Relaxed structures: V2Mn3CoSi2

In V2Mn3CoSi2, one Co atom in 4 was replaced by Ni, Ga or Pt. All runs used one cell of 32 atoms, in which the atoms and the lattice relaxed.

Ni substituting for Co in V2Mn3CoSi2 (R3m), 1 in 4, relaxed in r2SCAN:
{"group": "R3m", "cell": {"a": 7.922, "c": 19.394}, "sites": [["Co", "9b", 0.0004, 0.5002, 0.1224], ["Mn", "3a", 0, 0, 0.3741], ["Mn", "3a", 0, 0, 0.6217], ["Mn", "3a", 0, 0, 0.87], ["Mn", "9b", 0.0007, 0.5004, 0.8699], ["Mn", "9b", "1/6", 0.3333, 0.9551], ["Mn", "9b", 0.1669, 0.3338, 0.7077], ["Ni", "3a", 0, 0, 0.1223], ["Si", "3a", 0, 0, 0.2491], ["Si", "3a", 0, 0, 0.7458], ["Si", "9b", 0.0008, 0.5004, 0.2487], ["Si", "9b", 0.1673, 0.3346, 0.0793], ["V", "3a", 0, 0, 0.4998], ["V", "3a", 0, 0, 0.9953], ["V", "9b", 0.0029, 0.5015, 0.5006], ["V", "9b", 0.1667, 0.3335, 0.3295]]}

Ni substituting for Co in V2Mn3CoSi2 (R3m), 1 in 4, relaxed in PBEsol:
{"group": "R3m", "cell": {"a": 7.902, "c": 19.321}, "sites": [["Co", "9b", 0.0004, 0.5002, 0.1225], ["Mn", "3a", 0, 0, 0.3737], ["Mn", "3a", 0, 0, 0.6215], ["Mn", "3a", 0, 0, 0.8702], ["Mn", "9b", 0.0001, 0.5, 0.6216], ["Mn", "9b", 0.0009, 0.5005, 0.87], ["Mn", "9b", 0.167, 0.3339, 0.7075], ["Ni", "3a", 0, 0, 0.1224], ["Si", "3a", 0, 0, 0.2487], ["Si", "3a", 0, 0, 0.746], ["Si", "9b", 0.001, 0.5005, 0.2485], ["Si", "9b", 0.1673, 0.3346, 0.0795], ["V", "3a", 0, 0, 0.4998], ["V", "3a", 0, 0, 0.9954], ["V", "9b", 0.0032, 0.5016, 0.5008], ["V", "9b", 0.1668, 0.3335, 0.3296]]}

Ni substituting for Co in V2Mn3CoSi2 (R3m), 1 in 4, relaxed in r2SCAN+rVV10:
{"group": "R3m", "cell": {"a": 7.906, "c": 19.353}, "sites": [["Co", "9b", 0.0004, 0.5002, 0.1224], ["Mn", "3a", 0, 0, 0.3741], ["Mn", "3a", 0, 0, 0.6217], ["Mn", "3a", 0, 0, 0.87], ["Mn", "9b", 0.0007, 0.5004, 0.8699], ["Mn", "9b", 0.1667, 0.3333, 0.9551], ["Mn", "9b", 0.1669, 0.3338, 0.7077], ["Ni", "3a", 0, 0, 0.1223], ["Si", "3a", 0, 0, 0.249], ["Si", "3a", 0, 0, 0.7458], ["Si", "9b", 0.0008, 0.5004, 0.2487], ["Si", "9b", 0.1673, 0.3345, 0.0793], ["V", "3a", 0, 0, 0.4997], ["V", "3a", 0, 0, 0.9953], ["V", "9b", 0.0029, 0.5014, 0.5006], ["V", "9b", 0.1667, 0.3335, 0.3295]]}

Ni substituting for Co in V2Mn3CoSi2 (R3m), 1 in 4, relaxed in HSE06:
{"group": "R3m", "cell": {"a": 7.884, "c": 19.326}, "sites": [["Co", "9b", 0.0005, 0.5002, 0.6223], ["Mn", "3a", 0, 0, 0.1218], ["Mn", "3a", 0, 0, 0.3698], ["Mn", "3a", 0, 0, 0.8745], ["Mn", "9b", 0.0001, 0.5001, 0.3698], ["Mn", "9b", 0.1667, 0.3334, 0.2078], ["Mn", "9b", 0.1667, 0.3335, 0.4552], ["Ni", "3a", 0, 0, 0.6219], ["Si", "3a", 0, 0, 0.2453], ["Si", "3a", 0, 0, 0.7495], ["Si", "9b", 0.0007, 0.5004, 0.7493], ["Si", "9b", 0.1673, 0.3346, 0.5788], ["V", "3a", 0, 0, 0.0002], ["V", "3a", 0, 0, 0.4949], ["V", "9b", 0.0027, 0.5014, 0.0009], ["V", "9b", 0.1667, 0.3334, 0.8291]]}

Ga substituting for Co in V2Mn3CoSi2 (R3m), 1 in 4, relaxed in r2SCAN:
{"group": "R3m", "cell": {"a": 7.953, "c": 19.464}, "sites": [["Co", "9b", 0.1668, 0.3336, 0.4558], ["Ga", "3a", 0, 0, 0.121], ["Mn", "3a", 0, 0, 0.3746], ["Mn", "3a", 0, 0, 0.6217], ["Mn", "3a", 0, 0, 0.8699], ["Mn", "9b", 0.0009, 0.5005, 0.87], ["Mn", "9b", 0.167, 0.3341, 0.7077], ["Mn", "9b", 0.1673, 0.3346, 0.9555], ["Si", "3a", 0, 0, 0.2521], ["Si", "3a", 0, 0, 0.7461], ["Si", "9b", 0.1669, 0.3338, 0.582], ["Si", "9b", 0.1712, 0.3423, 0.0786], ["V", "3a", 0, 0, 0.5001], ["V", "3a", 0, 0, 0.9944], ["V", "9b", 0.0018, 0.5009, 0.5004], ["V", "9b", 0.1674, 0.3349, 0.3293]]}

Ga substituting for Co in V2Mn3CoSi2 (R3m), 1 in 4, relaxed in PBEsol:
{"group": "R3m", "cell": {"a": 7.933, "c": 19.392}, "sites": [["Co", "9b", 0.1671, 0.3342, 0.4559], ["Ga", "3a", 0, 0, 0.121], ["Mn", "3a", 0, 0, 0.3744], ["Mn", "3a", 0, 0, 0.6214], ["Mn", "3a", 0, 0, 0.8702], ["Mn", "9b", 0.0013, 0.5007, 0.8701], ["Mn", "9b", 0.1672, 0.3344, 0.7075], ["Mn", "9b", 0.1673, 0.3347, 0.9554], ["Si", "3a", 0, 0, 0.2518], ["Si", "3a", 0, 0, 0.746], ["Si", "9b", 0.0002, 0.5001, 0.2484], ["Si", "9b", 0.1715, 0.3429, 0.0789], ["V", "3a", 0, 0, 0.5002], ["V", "3a", 0, 0, 0.994], ["V", "9b", 0.0024, 0.5012, 0.5005], ["V", "9b", 0.1674, 0.3349, 0.3294]]}

Ga substituting for Co in V2Mn3CoSi2 (R3m), 1 in 4, relaxed in r2SCAN+rVV10:
{"group": "R3m", "cell": {"a": 7.937, "c": 19.423}, "sites": [["Co", "9b", 0.1668, 0.3337, 0.4558], ["Ga", "3a", 0, 0, 0.121], ["Mn", "3a", 0, 0, 0.3746], ["Mn", "3a", 0, 0, 0.6217], ["Mn", "3a", 0, 0, 0.8699], ["Mn", "9b", 0.0009, 0.5005, 0.87], ["Mn", "9b", 0.167, 0.3341, 0.7077], ["Mn", "9b", 0.1673, 0.3346, 0.9555], ["Si", "3a", 0, 0, 0.252], ["Si", "3a", 0, 0, 0.7461], ["Si", "9b", 0.1669, 0.3338, 0.5819], ["Si", "9b", 0.1711, 0.3422, 0.0786], ["V", "3a", 0, 0, 0.5], ["V", "3a", 0, 0, 0.9944], ["V", "9b", 0.0018, 0.5009, 0.5003], ["V", "9b", 0.1674, 0.3348, 0.3293]]}

Ga substituting for Co in V2Mn3CoSi2 (R3m), 1 in 4, relaxed in HSE06:
{"group": "R3m", "cell": {"a": 7.912, "c": 19.389}, "sites": [["Co", "9b", 0.0002, 0.5001, 0.6223], ["Ga", "3a", 0, 0, 0.6208], ["Mn", "3a", 0, 0, 0.1218], ["Mn", "3a", 0, 0, 0.3695], ["Mn", "3a", 0, 0, 0.8747], ["Mn", "9b", 0.0006, 0.5003, 0.3699], ["Mn", "9b", 0.167, 0.334, 0.208], ["Mn", "9b", 0.1674, 0.3348, 0.4556], ["Si", "3a", 0, 0, 0.2461], ["Si", "3a", 0, 0, 0.753], ["Si", "9b", 0.1675, 0.3351, 0.0823], ["Si", "9b", 0.1716, 0.3431, 0.5779], ["V", "3a", 0, 0, 0.0004], ["V", "3a", 0, 0, 0.4947], ["V", "9b", 0.0007, 0.5003, 0.0006], ["V", "9b", 0.1678, 0.3355, 0.8288]]}

Pt substituting for Co in V2Mn3CoSi2 (R3m), 1 in 4, relaxed in r2SCAN:
{"group": "R3m", "cell": {"a": 7.961, "c": 19.497}, "sites": [["Co", "9b", 0.1667, 0.3334, 0.4559], ["Mn", "3a", 0, 0, 0.3739], ["Mn", "3a", 0, 0, 0.6217], ["Mn", "3a", 0, 0, 0.8702], ["Mn", "9b", 0.001, 0.5005, 0.6214], ["Mn", "9b", 0.0014, 0.5007, 0.3739], ["Mn", "9b", 0.1674, 0.3347, 0.2036], ["Pt", "3a", 0, 0, 0.1221], ["Si", "3a", 0, 0, 0.2522], ["Si", "3a", 0, 0, 0.7454], ["Si", "9b", 0.0027, 0.5014, 0.249], ["Si", "9b", 0.1717, 0.3434, 0.0781], ["V", "3a", 0, 0, 0.5005], ["V", "3a", 0, 0, 0.9924], ["V", "9b", 0.01, 0.505, 0.5018], ["V", "9b", 0.1677, 0.3353, 0.3293]]}

Pt substituting for Co in V2Mn3CoSi2 (R3m), 1 in 4, relaxed in PBEsol:
{"group": "R3m", "cell": {"a": 7.939, "c": 19.427}, "sites": [["Co", "9b", 0.1668, 0.3335, 0.4559], ["Mn", "3a", 0, 0, 0.3737], ["Mn", "3a", 0, 0, 0.6216], ["Mn", "3a", 0, 0, 0.8702], ["Mn", "9b", 0.0011, 0.5006, 0.3737], ["Mn", "9b", 0.0012, 0.5006, 0.6213], ["Mn", "9b", 0.1672, 0.3344, 0.2037], ["Pt", "3a", 0, 0, 0.1221], ["Si", "3a", 0, 0, 0.252], ["Si", "3a", 0, 0, 0.7456], ["Si", "9b", 0.0028, 0.5014, 0.2487], ["Si", "9b", 0.1718, 0.3435, 0.0783], ["V", "3a", 0, 0, 0.5006], ["V", "3a", 0, 0, 0.9923], ["V", "9b", 0.0101, 0.5051, 0.502], ["V", "9b", 0.1677, 0.3355, 0.3294]]}

Pt substituting for Co in V2Mn3CoSi2 (R3m), 1 in 4, relaxed in r2SCAN+rVV10:
{"group": "R3m", "cell": {"a": 7.945, "c": 19.455}, "sites": [["Co", "9b", 0.1667, 0.3335, 0.4559], ["Mn", "3a", 0, 0, 0.3739], ["Mn", "3a", 0, 0, 0.6218], ["Mn", "3a", 0, 0, 0.8702], ["Mn", "9b", 0.001, 0.5005, 0.6214], ["Mn", "9b", 0.0013, 0.5006, 0.3739], ["Mn", "9b", 0.1673, 0.3346, 0.2036], ["Pt", "3a", 0, 0, 0.1221], ["Si", "3a", 0, 0, 0.2521], ["Si", "3a", 0, 0, 0.7454], ["Si", "9b", 0.0027, 0.5014, 0.249], ["Si", "9b", 0.1717, 0.3433, 0.0781], ["V", "3a", 0, 0, 0.5005], ["V", "3a", 0, 0, 0.9924], ["V", "9b", 0.01, 0.505, 0.5017], ["V", "9b", 0.1677, 0.3353, 0.3293]]}

Pt substituting for Co in V2Mn3CoSi2 (R3m), 1 in 4, relaxed in HSE06:
{"group": "R3m", "cell": {"a": 7.921, "c": 19.419}, "sites": [["Co", "9b", 0.0003, 0.5002, 0.8774], ["Mn", "3a", 0, 0, 0.1299], ["Mn", "3a", 0, 0, 0.3783], ["Mn", "3a", 0, 0, 0.6257], ["Mn", "9b", 0.0017, 0.5009, 0.1299], ["Mn", "9b", 0.1671, 0.3342, 0.7119], ["Mn", "9b", 0.1674, 0.3348, 0.9592], ["Pt", "3a", 0, 0, 0.8778], ["Si", "3a", 0, 0, 0.2552], ["Si", "3a", 0, 0, 0.7474], ["Si", "9b", 0.0099, 0.505, 0.2558], ["Si", "9b", 0.1681, 0.3361, 0.0837], ["V", "3a", 0, 0, 0.0079], ["V", "3a", 0, 0, 0.4992], ["V", "9b", 0.0019, 0.501, 0.0045], ["V", "9b", 0.1717, 0.3433, 0.8314]]}
